Relaxed crystal structures

OsTe2 (Pa-3), relaxed in PBE:
{"group": "Pa-3", "cell": {"a": 6.472}, "sites": [["Os", "4a", 0, 0, 0], ["Te", "8c", 0.3721, 0.3721, 0.3721]]}

OsS2 (Pa-3), relaxed in PBE:
{"group": "Pa-3", "cell": {"a": 5.662}, "sites": [["Os", "4a", 0, 0, 0], ["S", "8c", 0.3838, 0.3838, 0.3838]]}

RuS2 (Pa-3), relaxed in PBE:
{"group": "Pa-3", "cell": {"a": 5.649}, "sites": [["Ru", "4a", 0, 0, 0], ["S", "8c", 0.3867, 0.3867, 0.3867]]}

CaTe2 (Pa-3), relaxed in PBE:
{"group": "Pa-3", "cell": {"a": 7.599}, "sites": [["Ca", "4a", 0, 0, 0], ["Te", "8c", 0.3939, 0.3939, 0.3939]]}

ZrP2 (Pa-3), relaxed in PBE:
{"group": "Pa-3", "cell": {"a": 6.338}, "sites": [["Zr", "4a", 0, 0, 0], ["P", "8c", 0.3991, 0.3991, 0.3991]]}
